Relaxed structures: Fm-3m HfB12(111) on P63/mmc Ru(0001)

1 cell of HfB12(111) on 4 of Ru(0001), with [1-10] along [11-20]; the film is strained by +3.7% and +3.7% in the plane and −0.7% along its normal. The learned potential PET-MAD placed the film on the substrate, for up to three pairs of terminations. DFT then relaxed up to 6 Å on each side of the interface, with the rest of the substrate held and the rest of the film rigid, and the same atoms of each slab alone.

The interface (36 B, 3 Hf and 24 Ru atoms), relaxed in r2SCAN+rVV10:
63
Lattice="5.3983 0 0 -2.6992 4.6751 0 0 0 38.4" pbc="T T F"
Ru 0.001 1.557 7.423
Ru 2.7 1.557 7.423
Ru -1.349 3.895 7.423
Ru 1.35 3.895 7.423
Ru 1.35 0.779 9.475
Ru 4.049 0.779 9.475
Ru 0 3.117 9.475
Ru 2.699 3.117 9.475
Ru -0.001 1.557 11.627
Ru 2.699 1.557 11.627
Ru -1.35 3.895 11.627
Ru 1.349 3.895 11.627
Ru 1.345 0.788 13.74
Ru 4.035 0.788 13.738
Ru -0.011 3.112 13.755
Ru 2.685 3.119 13.763
Ru -0.009 1.543 15.859
Ru 2.697 1.584 15.904
Ru -1.35 3.904 15.862
Ru 1.341 3.905 15.862
Ru -0.011 3.143 17.923
Ru 1.316 0.829 18.009
Ru 4.065 0.827 18.01
Ru 2.691 3.167 18.072
B -1.168 3.884 19.568
B 1.14 3.89 19.569
B 1.778 2.208 19.757
B 3.579 2.196 19.771
B 4.501 0.779 20.145
B 0.881 0.775 20.152
B 2.628 1.434 21.185
B -0.903 4.426 21.267
B 0.859 4.444 21.265
Hf -0.012 1.99 22.128
B 2.651 2.397 22.61
B -1.816 3.962 22.631
B 1.755 3.98 22.629
B 0.887 0.383 24.079
B 4.452 0.384 24.077
B 1.757 1.883 24.08
B 3.587 1.887 24.076
B -0.894 3.472 24.075
B 0.841 3.47 24.076
B 1.762 2.947 25.517
B 3.58 2.95 25.516
B 2.669 4.525 25.519
Hf 2.671 0.356 26.188
B -0.029 0.87 26.85
B -0.936 2.442 26.849
B 0.877 2.439 26.847
B 0.877 0.331 28.296
B 4.453 0.334 28.285
B 1.797 1.919 28.29
B 3.54 1.918 28.291
B -0.952 3.495 28.296
B 0.881 3.5 28.284
B 0.864 1.405 29.767
B 4.487 1.401 29.759
B -0.023 2.942 29.762
Hf 2.641 3.489 30.055
B 1.88 0.817 30.933
B 3.495 0.813 30.946
B -0.008 4.097 30.949

The strained slab of Fm-3m HfB12(111) alone (36 B and 3 Hf atoms), relaxed in r2SCAN+rVV10:
39
Lattice="5.3983 0 0 -2.6992 4.6751 0 0 0 25.6" pbc="T T F"
B 2.049 2.01 7.16
B 1.163 3.48 7.157
B -0.528 3.412 7.439
B 4.756 0.446 7.473
B 1.124 0.56 7.467
B 3.858 1.923 7.469
B 2.563 1.268 8.672
B 0.837 4.348 8.676
B -0.929 4.375 8.827
Hf 0.166 1.906 9.481
B 2.631 2.3 10.075
B -1.84 3.855 10.127
B 1.749 3.875 10.071
B 0.898 0.267 11.537
B 4.463 0.268 11.535
B 1.768 1.768 11.538
B 3.598 1.771 11.534
B -0.883 3.357 11.533
B 0.852 3.355 11.534
B 1.773 2.831 12.975
B 3.591 2.834 12.974
B 2.68 4.41 12.977
Hf 2.682 0.241 13.646
B -0.018 0.754 14.308
B -0.925 2.326 14.307
B 0.888 2.324 14.305
B 4.464 0.218 15.744
B 1.808 1.803 15.748
B 3.551 1.803 15.749
B 0.892 3.384 15.742
B 0.888 0.215 15.754
B -0.941 3.38 15.754
B 0.875 1.29 17.225
B 4.498 1.285 17.218
B -0.012 2.827 17.22
Hf 2.652 3.373 17.514
B 1.891 0.701 18.391
B 3.506 0.698 18.404
B 0.003 3.981 18.407

The interface (36 B, 3 Hf and 24 Ru atoms), relaxed in r2SCAN+rVV10:
63
Lattice="5.3983 0 0 -2.6992 4.6751 0 0 0 38.4" pbc="T T F"
Ru 0.001 1.557 7.426
Ru 2.7 1.557 7.426
Ru -1.349 3.895 7.426
Ru 1.35 3.895 7.426
Ru 1.35 0.779 9.478
Ru 4.049 0.779 9.478
Ru 0 3.117 9.478
Ru 2.699 3.117 9.478
Ru -0.001 1.557 11.629
Ru 2.699 1.557 11.629
Ru -1.35 3.895 11.629
Ru 1.349 3.895 11.629
Ru 1.345 0.782 13.76
Ru 4.039 0.783 13.758
Ru -0.01 3.123 13.759
Ru 2.694 3.117 13.76
Ru 2.696 1.558 15.834
Ru -0.003 1.578 15.88
Ru -1.342 3.89 15.884
Ru 1.333 3.888 15.883
Ru 1.344 0.795 17.967
Ru 4.026 0.793 17.959
Ru -0.004 3.121 17.981
Ru 2.684 3.108 17.967
B -0.023 1.037 19.696
B -1.823 4.164 19.688
B 1.781 4.157 19.689
Hf 2.688 1.506 20.559
B -0.026 2.072 21.045
B -0.925 3.64 21.03
B 0.881 3.635 21.037
B 1.763 0.014 22.485
B 3.598 0.014 22.488
B 0.889 1.516 22.495
B 4.466 1.513 22.493
B 1.807 3.105 22.486
B 3.553 3.103 22.48
B -0.922 2.574 23.927
B 0.892 2.575 23.933
B -0.016 4.149 23.932
Hf 2.681 4.662 24.595
B 2.681 0.497 25.268
B 1.771 2.07 25.265
B 3.59 2.071 25.265
B -0.883 1.544 26.705
B 0.852 1.542 26.705
B -1.801 3.13 26.709
B 1.763 3.131 26.707
B -0.931 4.63 26.71
B 0.898 4.633 26.705
B 1.785 1.03 28.139
B 3.602 1.058 28.145
B 2.669 2.609 28.173
Hf -0.029 2.97 28.705
B 0.882 0.519 29.462
B 4.522 0.569 29.48
B 2.659 3.652 29.553
B -0.919 4.373 30.727
B 0.875 4.39 30.715
B 1.721 2.923 30.937
B 0.796 1.481 30.969
B 4.489 1.482 31.017
B 3.59 2.929 30.97

The strained slab of Fm-3m HfB12(111) alone (36 B and 3 Hf atoms), relaxed in r2SCAN+rVV10:
39
Lattice="5.3983 0 0 -2.6992 4.6751 0 0 0 25.6" pbc="T T F"
B -0.135 0.969 7.215
B 1.796 4.255 7.204
B -1.976 4.258 7.253
Hf 2.769 1.46 7.99
B -0.062 2.103 8.42
B 0.838 3.63 8.406
B -0.938 3.652 8.388
B 1.794 3.097 9.85
B 3.553 3.093 9.841
B 1.763 0.018 9.853
B 3.589 0.011 9.877
B 0.882 1.527 9.864
B 4.456 1.514 9.886
B -0.932 2.584 11.31
B 0.89 2.579 11.309
B -0.031 4.153 11.314
Hf 2.674 4.667 11.975
B 2.674 0.502 12.648
B 1.764 2.076 12.645
B 3.583 2.077 12.645
B 0.845 1.548 14.085
B -0.89 1.55 14.085
B -1.808 3.136 14.089
B 1.756 3.137 14.087
B -0.938 4.636 14.09
B 0.892 4.639 14.085
B 1.778 1.036 15.519
B 3.595 1.064 15.525
B 2.663 2.615 15.553
Hf -0.036 2.976 16.085
B 0.875 0.525 16.842
B 4.515 0.575 16.861
B 2.652 3.658 16.933
B -0.926 4.379 18.107
B 0.868 4.396 18.095
B 0.789 1.487 18.349
B 1.714 2.929 18.317
B 4.482 1.488 18.398
B 3.583 2.935 18.351
